Relaxed structures from a DFT study of the reaction SnCl4(g) → SnCl3* + Cl* (dissociative adsorption; SnCl3 goes to the Ge atom and Cl to the Si atom) at neighbouring atoms of two dimers in one row (bare Si and bare Ge) on otherwise H-covered Si(001)-2×1

They can include metastable forms and reference structures, such as a clean host or a free molecule. Learned potentials proposed many of the starting structures, and made any amorphous part.

A slab (Cl4GeH46Si111Sn), relaxed in r2SCAN+rVV10 with the first 64 atoms held:
163
Lattice="15.3748 0 0 0 15.3748 0 0 0 30" pbc="T T F"
H 1.922 0.789 6
H 5.766 0.789 6
H 9.609 0.789 6
H 13.453 0.789 6
H 1.922 3.055 6
H 5.766 3.055 6
H 9.609 3.055 6
H 13.453 3.055 6
H 1.922 4.633 6
H 5.766 4.633 6
H 9.609 4.633 6
H 13.453 4.633 6
H 1.922 6.899 6
H 5.766 6.899 6
H 9.609 6.899 6
H 13.453 6.899 6
H 1.922 8.476 6
H 5.766 8.476 6
H 9.609 8.476 6
H 13.453 8.476 6
H 1.922 10.742 6
H 5.766 10.742 6
H 9.609 10.742 6
H 13.453 10.742 6
H 1.922 12.32 6
H 5.766 12.32 6
H 9.609 12.32 6
H 13.453 12.32 6
H 1.922 14.586 6
H 5.766 14.586 6
H 9.609 14.586 6
H 13.453 14.586 6
Si 1.922 1.922 6.968
Si 5.766 1.922 6.968
Si 9.609 1.922 6.968
Si 13.453 1.922 6.968
Si 1.922 5.766 6.968
Si 5.766 5.766 6.968
Si 9.609 5.766 6.968
Si 13.453 5.766 6.968
Si 1.922 9.609 6.968
Si 5.766 9.609 6.968
Si 9.609 9.609 6.968
Si 13.453 9.609 6.968
Si 1.922 13.453 6.968
Si 5.766 13.453 6.968
Si 9.609 13.453 6.968
Si 13.453 13.453 6.968
Si 0 1.922 8.327
Si 3.844 1.922 8.327
Si 7.687 1.922 8.327
Si 11.531 1.922 8.327
Si 0 5.766 8.327
Si 3.844 5.766 8.327
Si 7.687 5.766 8.327
Si 11.531 5.766 8.327
Si 0 9.609 8.327
Si 3.844 9.609 8.327
Si 7.687 9.609 8.327
Si 11.531 9.609 8.327
Si 0 13.453 8.327
Si 3.844 13.453 8.327
Si 7.687 13.453 8.327
Si 11.531 13.453 8.327
Si 3.881 0 9.686
Si 7.656 -0.001 9.686
Si 11.565 -0.001 9.683
Si 15.343 0 9.683
Si 3.871 3.843 9.68
Si 7.65 3.845 9.683
Si 11.565 3.847 9.684
Si 15.344 3.844 9.682
Si 3.877 7.687 9.683
Si 7.658 7.687 9.686
Si 11.571 7.686 9.68
Si 15.347 7.687 9.682
Si 3.872 11.534 9.681
Si 7.649 11.53 9.688
Si 11.554 11.527 9.694
Si 15.339 11.533 9.681
Si 1.924 0 10.957
Si 1.922 3.845 10.961
Si 9.604 3.833 10.957
Si 1.925 7.689 10.96
Si 9.619 7.694 10.955
Si 1.918 11.537 10.954
Si 9.595 11.531 10.977
Si 9.612 15.358 10.957
Si 5.757 3.836 11.118
Si 13.457 3.839 11.122
Si 5.767 7.693 11.123
Si 13.459 7.691 11.122
Si 5.755 11.547 11.122
Si 13.453 11.54 11.123
Si 5.769 15.368 11.132
Si 13.455 15.371 11.123
Si 1.923 1.921 12.273
Si 9.614 1.91 12.267
Si 1.927 5.767 12.278
Si 9.631 5.773 12.271
Si 1.921 9.616 12.269
Si 9.626 9.592 12.307
Si 9.595 13.447 12.297
Si 1.923 13.455 12.276
Si 5.766 1.921 12.526
Si 13.456 1.917 12.523
Si 5.737 5.762 12.511
Si 13.469 5.763 12.514
Si 5.749 9.621 12.51
Si 13.465 9.618 12.517
Si 5.788 13.454 12.548
Si 13.444 13.456 12.533
Si 0.11 1.92 13.765
Si 3.735 1.921 13.768
Si 7.802 1.914 13.756
Si 11.427 1.91 13.761
Si 7.758 5.714 13.751
Si 0.113 5.766 13.767
Si 3.729 5.769 13.788
Si 11.45 5.758 13.764
Si 0.112 9.618 13.762
Si 3.729 9.621 13.764
Si 11.458 9.662 13.778
Si 7.747 9.763 13.781
Si 7.809 13.405 13.809
Si 11.415 13.437 13.777
Si 0.106 13.455 13.764
Si 3.741 13.455 13.764
Si 8.52 7.752 14.546
Si 10.875 7.711 14.944
Si 0.719 -0.001 14.986
Si 0.713 3.842 14.986
Si 3.121 3.837 14.993
Si 8.436 3.821 14.987
Si 10.838 3.837 14.983
Si 0.711 7.695 14.979
Si 3.117 7.704 14.987
Si 0.718 11.537 14.987
Si 3.127 11.539 14.989
Si 10.79 11.541 15.025
Si 3.127 15.373 14.987
Si 8.395 15.365 14.979
Si 10.805 15.368 14.985
Ge 8.305 11.547 15.333
H 0.182 0.002 16.38
H 3.662 0.003 16.38
H 7.872 0.027 16.378
H 11.344 0.01 16.378
H 0.176 3.844 16.379
H 3.646 3.826 16.39
H 7.886 3.819 16.369
H 11.369 3.839 16.378
H 0.177 7.694 16.373
H 3.625 7.731 16.388
H 11.204 7.696 16.397
H 0.179 11.53 16.379
H 3.665 11.53 16.381
H 11.462 11.533 16.36
Cl 5.787 5.834 17.335
Cl 7.668 9.097 17.537
Cl 9.417 5.838 18.277
Sn 7.422 6.989 18.497
Cl 6.833 7.126 20.721

A slab (Cl4GeH46Si111Sn), relaxed in r2SCAN+rVV10 with the first 64 atoms held:
163
Lattice="15.3748 0 0 0 15.3748 0 0 0 30" pbc="T T F"
H 1.922 0.789 6
H 5.766 0.789 6
H 9.609 0.789 6
H 13.453 0.789 6
H 1.922 3.055 6
H 5.766 3.055 6
H 9.609 3.055 6
H 13.453 3.055 6
H 1.922 4.633 6
H 5.766 4.633 6
H 9.609 4.633 6
H 13.453 4.633 6
H 1.922 6.899 6
H 5.766 6.899 6
H 9.609 6.899 6
H 13.453 6.899 6
H 1.922 8.476 6
H 5.766 8.476 6
H 9.609 8.476 6
H 13.453 8.476 6
H 1.922 10.742 6
H 5.766 10.742 6
H 9.609 10.742 6
H 13.453 10.742 6
H 1.922 12.32 6
H 5.766 12.32 6
H 9.609 12.32 6
H 13.453 12.32 6
H 1.922 14.586 6
H 5.766 14.586 6
H 9.609 14.586 6
H 13.453 14.586 6
Si 1.922 1.922 6.968
Si 5.766 1.922 6.968
Si 9.609 1.922 6.968
Si 13.453 1.922 6.968
Si 1.922 5.766 6.968
Si 5.766 5.766 6.968
Si 9.609 5.766 6.968
Si 13.453 5.766 6.968
Si 1.922 9.609 6.968
Si 5.766 9.609 6.968
Si 9.609 9.609 6.968
Si 13.453 9.609 6.968
Si 1.922 13.453 6.968
Si 5.766 13.453 6.968
Si 9.609 13.453 6.968
Si 13.453 13.453 6.968
Si 0 1.922 8.327
Si 3.844 1.922 8.327
Si 7.687 1.922 8.327
Si 11.531 1.922 8.327
Si 0 5.766 8.327
Si 3.844 5.766 8.327
Si 7.687 5.766 8.327
Si 11.531 5.766 8.327
Si 0 9.609 8.327
Si 3.844 9.609 8.327
Si 7.687 9.609 8.327
Si 11.531 9.609 8.327
Si 0 13.453 8.327
Si 3.844 13.453 8.327
Si 7.687 13.453 8.327
Si 11.531 13.453 8.327
Si 3.876 0 9.685
Si 7.654 -0.001 9.688
Si 11.567 0 9.682
Si 15.346 -0.001 9.685
Si 3.875 3.843 9.683
Si 7.653 3.844 9.684
Si 11.567 3.844 9.681
Si 15.344 3.844 9.683
Si 3.873 7.686 9.682
Si 7.653 7.688 9.684
Si 11.566 7.687 9.682
Si 15.343 7.686 9.681
Si 3.874 11.532 9.686
Si 7.652 11.532 9.687
Si 11.562 11.531 9.686
Si 15.344 11.532 9.685
Si 9.614 0.005 10.956
Si 1.922 3.843 10.958
Si 9.612 3.845 10.952
Si 1.92 7.685 10.958
Si 9.61 7.686 10.955
Si 1.922 11.534 10.964
Si 9.606 11.535 10.963
Si 1.925 15.371 10.964
Si 5.763 0 11.13
Si 13.456 0.003 11.123
Si 5.762 3.839 11.124
Si 13.455 3.844 11.122
Si 5.761 7.682 11.122
Si 13.455 7.683 11.121
Si 5.762 11.538 11.131
Si 13.453 11.532 11.124
Si 1.923 1.922 12.274
Si 9.615 1.927 12.271
Si 1.923 5.764 12.275
Si 9.617 5.765 12.271
Si 1.917 9.607 12.271
Si 9.614 9.608 12.276
Si 1.932 13.452 12.288
Si 9.617 13.46 12.279
Si 5.762 1.921 12.532
Si 13.456 1.925 12.523
Si 5.755 5.761 12.524
Si 13.459 5.763 12.525
Si 5.737 9.608 12.519
Si 13.459 9.604 12.518
Si 5.75 13.457 12.543
Si 13.459 13.456 12.522
Si 7.792 5.738 13.749
Si 7.77 9.556 13.742
Si 0.108 1.923 13.764
Si 3.73 1.919 13.772
Si 7.802 1.928 13.759
Si 11.428 1.924 13.763
Si 0.112 5.763 13.769
Si 3.731 5.764 13.774
Si 11.43 5.759 13.765
Si 0.106 9.604 13.766
Si 3.718 9.607 13.774
Si 11.434 9.598 13.764
Si 0.109 13.453 13.767
Si 3.73 13.451 13.807
Si 7.793 13.506 13.759
Si 11.435 13.468 13.771
Ge 8.441 11.515 14.938
Si 0.707 0.002 14.988
Si 3.113 0.009 15.006
Si 8.424 0.03 15.002
Si 10.827 0.011 14.998
Si 0.717 3.841 14.989
Si 3.125 3.841 14.992
Si 8.41 3.838 14.992
Si 10.818 3.841 14.989
Si 0.716 7.685 14.989
Si 3.125 7.684 14.996
Si 8.415 7.652 14.955
Si 10.825 7.678 14.985
Si 0.702 11.527 14.985
Si 3.108 11.519 15.006
Si 10.89 11.529 14.989
H 0.161 0.005 16.376
H 3.621 0.043 16.405
H 11.373 0.016 16.385
H 7.892 0.055 16.39
H 0.176 3.841 16.38
H 3.661 3.842 16.384
H 7.864 3.845 16.379
H 11.356 3.845 16.381
H 0.173 7.686 16.38
H 3.662 7.69 16.388
H 11.318 7.684 16.393
H 0.156 11.524 16.374
H 3.614 11.474 16.405
H 11.377 11.518 16.397
Cl 7.646 7.676 16.884
Cl 5.733 13.482 17.166
Sn 7.558 12 17.359
Cl 9.209 13.284 18.425
Cl 6.823 10.507 18.985
